Relaxed structures from a DFT study of MoCp(CO)3 adsorbed on Mo(110)

They can include metastable forms and reference structures, such as a clean host or a free molecule. Learned potentials proposed many of the starting structures, and made any amorphous part.

A slab (C8H5Mo101O3), relaxed in rev-vdW-DF2 with the first 50 atoms held:
117
Lattice="13.6343 0 0 -4.5448 12.8545 0 0 0 25" pbc="T T F"
Mo 0 0 6
Mo 2.727 0 6
Mo 5.454 0 6
Mo 8.181 0 6
Mo 10.907 0 6
Mo -0.909 2.571 6
Mo 1.818 2.571 6
Mo 4.545 2.571 6
Mo 7.272 2.571 6
Mo 9.998 2.571 6
Mo -1.818 5.142 6
Mo 0.909 5.142 6
Mo 3.636 5.142 6
Mo 6.363 5.142 6
Mo 9.089 5.142 6
Mo -2.727 7.713 6
Mo 0 7.713 6
Mo 2.727 7.713 6
Mo 5.454 7.713 6
Mo 8.181 7.713 6
Mo -3.636 10.284 6
Mo -0.909 10.284 6
Mo 1.818 10.284 6
Mo 4.545 10.284 6
Mo 7.272 10.284 6
Mo 0.909 1.286 8.226
Mo 3.636 1.286 8.226
Mo 6.363 1.286 8.226
Mo 9.089 1.286 8.226
Mo 11.816 1.286 8.226
Mo 0 3.856 8.226
Mo 2.727 3.856 8.226
Mo 5.454 3.856 8.226
Mo 8.181 3.856 8.226
Mo 10.907 3.856 8.226
Mo -0.909 6.427 8.226
Mo 1.818 6.427 8.226
Mo 4.545 6.427 8.226
Mo 7.272 6.427 8.226
Mo 9.999 6.427 8.226
Mo -1.818 8.998 8.226
Mo 0.909 8.998 8.226
Mo 3.636 8.998 8.226
Mo 6.363 8.998 8.226
Mo 9.089 8.998 8.226
Mo -2.727 11.569 8.226
Mo 0 11.569 8.226
Mo 2.727 11.569 8.226
Mo 5.454 11.569 8.226
Mo 8.181 11.569 8.226
Mo 12.702 2.541 10.427
Mo 0.877 5.109 10.418
Mo 11.808 5.126 10.441
Mo 8.185 7.712 10.447
Mo 2.747 7.754 10.417
Mo 1.83 10.297 10.441
Mo 4.565 10.316 10.427
Mo -1.815 12.851 10.447
Mo 8.178 0.012 10.457
Mo 10.905 0.002 10.462
Mo 1.815 2.57 10.472
Mo 4.534 2.583 10.464
Mo 7.261 2.579 10.462
Mo 9.987 2.57 10.457
Mo 3.646 5.135 10.474
Mo 6.347 5.148 10.464
Mo 9.091 5.145 10.462
Mo -2.705 7.691 10.473
Mo 0.008 7.707 10.518
Mo 5.453 7.716 10.472
Mo -3.621 10.273 10.452
Mo -0.881 10.271 10.472
Mo 7.28 10.285 10.45
Mo 9.091 12.846 10.45
Mo 0.906 12.853 10.462
Mo 1.887 6.379 12.515
Mo 0.905 1.22 12.567
Mo 3.628 1.296 12.595
Mo 6.352 1.292 12.59
Mo 9.074 1.297 12.598
Mo 11.81 1.283 12.576
Mo -0.041 3.825 12.604
Mo 5.421 3.88 12.612
Mo 8.171 3.864 12.59
Mo 10.925 3.86 12.579
Mo 7.259 6.432 12.596
Mo 10.006 6.413 12.586
Mo 3.651 9.048 12.604
Mo 6.423 9.024 12.567
Mo 9.069 8.988 12.588
Mo -2.724 11.591 12.588
Mo 0.015 11.567 12.587
Mo 2.729 11.552 12.579
Mo 5.454 11.576 12.576
Mo 8.174 11.574 12.588
Mo 2.723 3.78 12.713
Mo 4.614 6.457 12.714
Mo -1.905 9.059 12.681
Mo -0.895 6.383 12.781
Mo 0.953 9.001 12.779
C 0.737 5.349 14.058
C 2.473 7.81 14.055
O 1.159 4.074 14.332
O 3.814 7.837 14.335
C -0.701 8.205 14.313
O -1.692 8.903 14.765
Mo 0.836 7.124 15.026
H 2.987 5.936 16.8
H 0.547 4.786 16.942
C 2.04 6.457 16.925
H 2.661 8.612 16.943
C 0.751 5.852 16.994
C 1.867 7.872 16.994
C -0.218 6.891 17.115
C 0.472 8.14 17.114
H -1.296 6.761 17.163
H 0.006 9.121 17.16

A slab (C8H5Mo101O3), relaxed in rev-vdW-DF2 with the first 50 atoms held:
117
Lattice="13.6343 0 0 -4.5448 12.8545 0 0 0 25" pbc="T T F"
Mo 0 0 6
Mo 2.727 0 6
Mo 5.454 0 6
Mo 8.181 0 6
Mo 10.907 0 6
Mo -0.909 2.571 6
Mo 1.818 2.571 6
Mo 4.545 2.571 6
Mo 7.272 2.571 6
Mo 9.998 2.571 6
Mo -1.818 5.142 6
Mo 0.909 5.142 6
Mo 3.636 5.142 6
Mo 6.363 5.142 6
Mo 9.089 5.142 6
Mo -2.727 7.713 6
Mo 0 7.713 6
Mo 2.727 7.713 6
Mo 5.454 7.713 6
Mo 8.181 7.713 6
Mo -3.636 10.284 6
Mo -0.909 10.284 6
Mo 1.818 10.284 6
Mo 4.545 10.284 6
Mo 7.272 10.284 6
Mo 0.909 1.286 8.226
Mo 3.636 1.286 8.226
Mo 6.363 1.286 8.226
Mo 9.089 1.286 8.226
Mo 11.816 1.286 8.226
Mo 0 3.856 8.226
Mo 2.727 3.856 8.226
Mo 5.454 3.856 8.226
Mo 8.181 3.856 8.226
Mo 10.907 3.856 8.226
Mo -0.909 6.427 8.226
Mo 1.818 6.427 8.226
Mo 4.545 6.427 8.226
Mo 7.272 6.427 8.226
Mo 9.999 6.427 8.226
Mo -1.818 8.998 8.226
Mo 0.909 8.998 8.226
Mo 3.636 8.998 8.226
Mo 6.363 8.998 8.226
Mo 9.089 8.998 8.226
Mo -2.727 11.569 8.226
Mo 0 11.569 8.226
Mo 2.727 11.569 8.226
Mo 5.454 11.569 8.226
Mo 8.181 11.569 8.226
Mo -0.888 2.612 10.417
Mo 4.549 2.57 10.447
Mo -1.806 5.155 10.441
Mo 0.93 5.174 10.427
Mo 8.183 7.709 10.447
Mo 4.522 10.254 10.427
Mo 3.628 12.839 10.441
Mo 6.33 12.821 10.418
Mo 2.712 0.006 10.464
Mo 5.455 0.003 10.462
Mo 7.293 2.549 10.473
Mo 1.818 2.574 10.472
Mo 10.007 2.565 10.518
Mo 3.644 5.144 10.45
Mo 6.378 5.131 10.452
Mo 9.117 5.129 10.472
Mo -0.003 7.724 10.457
Mo 2.725 7.714 10.462
Mo 5.455 7.704 10.45
Mo 10.905 7.711 10.462
Mo -0.919 10.291 10.462
Mo 1.806 10.282 10.457
Mo 7.269 10.283 10.472
Mo 9.988 10.296 10.464
Mo -4.534 12.847 10.474
Mo 11.885 1.237 12.515
Mo 3.623 1.29 12.596
Mo 6.37 1.271 12.586
Mo 5.433 3.846 12.588
Mo 0.016 3.906 12.604
Mo 2.787 3.882 12.567
Mo -0.906 6.41 12.579
Mo 1.818 6.435 12.576
Mo 4.538 6.432 12.588
Mo 7.274 6.45 12.588
Mo 10.014 6.425 12.587
Mo 6.359 8.932 12.567
Mo -1.829 9.005 12.59
Mo 0.893 9.009 12.598
Mo 3.629 8.996 12.576
Mo 9.081 9.008 12.595
Mo 5.413 11.538 12.604
Mo -2.76 11.593 12.612
Mo -0.009 11.577 12.59
Mo 2.744 11.572 12.579
Mo 0.979 1.315 12.714
Mo 8.094 3.917 12.681
Mo 8.177 11.493 12.713
Mo 9.104 1.242 12.781
Mo 10.951 3.859 12.779
C 10.735 0.207 14.058
C 12.471 2.669 14.054
O 0.178 2.696 14.335
C 9.298 3.062 14.313
O 6.613 11.786 14.331
O 8.306 3.76 14.765
Mo 10.835 1.982 15.026
H 13.002 0.819 16.797
C 12.049 1.328 16.923
H -0.991 3.491 16.943
H 6.031 12.494 16.94
C 10.768 0.708 16.993
C 11.858 2.741 16.993
C 9.786 1.735 17.116
C 10.461 2.992 17.115
H 8.709 1.592 17.165
H 9.983 3.967 17.162

A slab (C8H5Mo101O3), relaxed in rev-vdW-DF2 with the first 50 atoms held:
117
Lattice="13.6343 0 0 -4.5448 12.8545 0 0 0 25" pbc="T T F"
Mo 0 0 6
Mo 2.727 0 6
Mo 5.454 0 6
Mo 8.181 0 6
Mo 10.907 0 6
Mo -0.909 2.571 6
Mo 1.818 2.571 6
Mo 4.545 2.571 6
Mo 7.272 2.571 6
Mo 9.998 2.571 6
Mo -1.818 5.142 6
Mo 0.909 5.142 6
Mo 3.636 5.142 6
Mo 6.363 5.142 6
Mo 9.089 5.142 6
Mo -2.727 7.713 6
Mo 0 7.713 6
Mo 2.727 7.713 6
Mo 5.454 7.713 6
Mo 8.181 7.713 6
Mo -3.636 10.284 6
Mo -0.909 10.284 6
Mo 1.818 10.284 6
Mo 4.545 10.284 6
Mo 7.272 10.284 6
Mo 0.909 1.286 8.226
Mo 3.636 1.286 8.226
Mo 6.363 1.286 8.226
Mo 9.089 1.286 8.226
Mo 11.816 1.286 8.226
Mo 0 3.856 8.226
Mo 2.727 3.856 8.226
Mo 5.454 3.856 8.226
Mo 8.181 3.856 8.226
Mo 10.907 3.856 8.226
Mo -0.909 6.427 8.226
Mo 1.818 6.427 8.226
Mo 4.545 6.427 8.226
Mo 7.272 6.427 8.226
Mo 9.999 6.427 8.226
Mo -1.818 8.998 8.226
Mo 0.909 8.998 8.226
Mo 3.636 8.998 8.226
Mo 6.363 8.998 8.226
Mo 9.089 8.998 8.226
Mo -2.727 11.569 8.226
Mo 0 11.569 8.226
Mo 2.727 11.569 8.226
Mo 5.454 11.569 8.226
Mo 8.181 11.569 8.226
Mo 2.722 0.001 10.447
Mo -0.901 2.587 10.441
Mo 10.031 2.604 10.417
Mo -1.795 5.172 10.427
Mo 8.178 7.716 10.447
Mo 1.797 10.252 10.427
Mo 4.533 10.271 10.441
Mo 3.615 12.813 10.418
Mo 10.899 0.006 10.518
Mo 13.613 0.022 10.472
Mo 1.817 2.568 10.462
Mo 4.56 2.565 10.464
Mo 7.262 2.578 10.474
Mo 0.921 5.143 10.457
Mo 3.646 5.135 10.462
Mo 6.373 5.129 10.464
Mo 9.092 5.142 10.472
Mo -2.728 7.721 10.45
Mo 0.002 7.711 10.462
Mo 2.729 7.701 10.457
Mo 5.456 7.715 10.462
Mo -0.918 10.282 10.45
Mo 7.243 10.297 10.473
Mo 9.983 10.294 10.452
Mo 0.909 12.852 10.472
Mo 9.021 1.334 12.515
Mo 0.902 1.299 12.587
Mo 3.648 1.281 12.595
Mo 2.736 3.848 12.59
Mo 5.487 3.833 12.612
Mo -0.017 3.853 12.579
Mo 10.949 3.888 12.604
Mo -0.902 6.43 12.576
Mo 1.834 6.416 12.598
Mo 4.555 6.421 12.59
Mo 7.28 6.417 12.596
Mo 10.002 6.493 12.567
Mo -1.811 8.993 12.588
Mo 0.909 8.991 12.576
Mo 3.633 9.016 12.579
Mo 6.347 9 12.586
Mo 9.087 8.975 12.588
Mo -0.061 11.543 12.567
Mo 2.711 11.52 12.604
Mo -2.707 11.579 12.588
Mo 6.292 1.256 12.713
Mo 8.186 3.932 12.714
Mo 8.267 11.508 12.681
Mo 11.804 1.328 12.779
Mo 5.407 11.568 12.781
C 10.175 2.363 14.055
C 3.887 12.761 14.058
O 9.754 3.637 14.335
C 7.059 12.357 14.314
O 2.544 12.735 14.331
O 8.048 11.655 14.765
Mo 10.073 0.592 15.027
H 8.26 2.253 16.798
C 9.053 1.52 16.924
H 10.901 2.792 16.948
H 3.397 12.428 16.936
C 8.888 0.106 16.991
C 10.45 1.804 16.996
C 11.146 0.566 17.117
C 5.636 12.37 17.115
H 12.225 0.435 17.165
H 5.854 11.306 17.163

A slab (C8H5Mo101O3), relaxed in rev-vdW-DF2 with the first 50 atoms held:
117
Lattice="13.6343 0 0 -4.5448 12.8545 0 0 0 25" pbc="T T F"
Mo 0 0 6
Mo 2.727 0 6
Mo 5.454 0 6
Mo 8.181 0 6
Mo 10.907 0 6
Mo -0.909 2.571 6
Mo 1.818 2.571 6
Mo 4.545 2.571 6
Mo 7.272 2.571 6
Mo 9.998 2.571 6
Mo -1.818 5.142 6
Mo 0.909 5.142 6
Mo 3.636 5.142 6
Mo 6.363 5.142 6
Mo 9.089 5.142 6
Mo -2.727 7.713 6
Mo 0 7.713 6
Mo 2.727 7.713 6
Mo 5.454 7.713 6
Mo 8.181 7.713 6
Mo -3.636 10.284 6
Mo -0.909 10.284 6
Mo 1.818 10.284 6
Mo 4.545 10.284 6
Mo 7.272 10.284 6
Mo 0.909 1.286 8.226
Mo 3.636 1.286 8.226
Mo 6.363 1.286 8.226
Mo 9.089 1.286 8.226
Mo 11.816 1.286 8.226
Mo 0 3.856 8.226
Mo 2.727 3.856 8.226
Mo 5.454 3.856 8.226
Mo 8.181 3.856 8.226
Mo 10.907 3.856 8.226
Mo -0.909 6.427 8.226
Mo 1.818 6.427 8.226
Mo 4.545 6.427 8.226
Mo 7.272 6.427 8.226
Mo 9.999 6.427 8.226
Mo -1.818 8.998 8.226
Mo 0.909 8.998 8.226
Mo 3.636 8.998 8.226
Mo 6.363 8.998 8.226
Mo 9.089 8.998 8.226
Mo -2.727 11.569 8.226
Mo 0 11.569 8.226
Mo 2.727 11.569 8.226
Mo 5.454 11.569 8.226
Mo 8.181 11.569 8.226
Mo 9.971 2.542 10.421
Mo 12.715 2.522 10.426
Mo 6.361 5.146 10.449
Mo 11.782 5.123 10.41
Mo 3.646 5.156 10.428
Mo 2.751 7.737 10.429
Mo 0.031 7.753 10.425
Mo 1.84 10.314 10.434
Mo -4.537 12.842 10.444
Mo 2.7 0.015 10.475
Mo 5.442 0.007 10.458
Mo 8.177 0 10.463
Mo 1.794 2.578 10.494
Mo 4.515 2.596 10.484
Mo 7.256 2.569 10.459
Mo 9.088 5.139 10.474
Mo 0.913 5.153 10.465
Mo -2.724 7.718 10.484
Mo 5.474 7.717 10.45
Mo 8.204 7.705 10.47
Mo -3.615 10.268 10.474
Mo -0.896 10.28 10.482
Mo 4.56 10.29 10.457
Mo 7.29 10.279 10.462
Mo 6.362 12.837 10.46
Mo 11.807 1.261 12.546
Mo -0.928 6.442 12.528
Mo 3.683 1.276 12.59
Mo 6.372 1.274 12.604
Mo 9.075 1.273 12.583
Mo -0.144 3.838 12.582
Mo 8.12 3.828 12.574
Mo 10.865 3.816 12.604
Mo 5.422 3.87 12.605
Mo 4.587 6.418 12.596
Mo 7.283 6.418 12.603
Mo 1.953 6.47 12.63
Mo 3.643 9.009 12.561
Mo 6.391 8.998 12.598
Mo 9.129 8.97 12.61
Mo -2.708 11.575 12.598
Mo 0.005 11.598 12.588
Mo 2.717 11.564 12.593
Mo 5.455 11.556 12.59
Mo 8.21 11.563 12.589
Mo 9.944 6.393 12.723
Mo -1.814 9.031 12.71
Mo 0.944 8.992 12.654
Mo 0.918 1.328 12.803
Mo 2.687 3.912 12.754
C 0.468 7.209 13.98
C 1.322 3.193 14.139
C -1.433 4.982 14.061
O 10.896 5.01 14.396
O -0.113 8.387 14.384
O 1.117 2.03 14.752
Mo 0.456 5.208 14.799
H 2.683 6.081 16.711
H 0.442 7.602 16.701
H 1.918 3.484 16.826
C -0.166 4.304 16.844
C 1.259 4.348 16.825
C -0.648 5.651 16.803
C 1.661 5.715 16.761
H -1.692 5.954 16.791
C 0.479 6.517 16.758
H -0.776 3.404 16.862
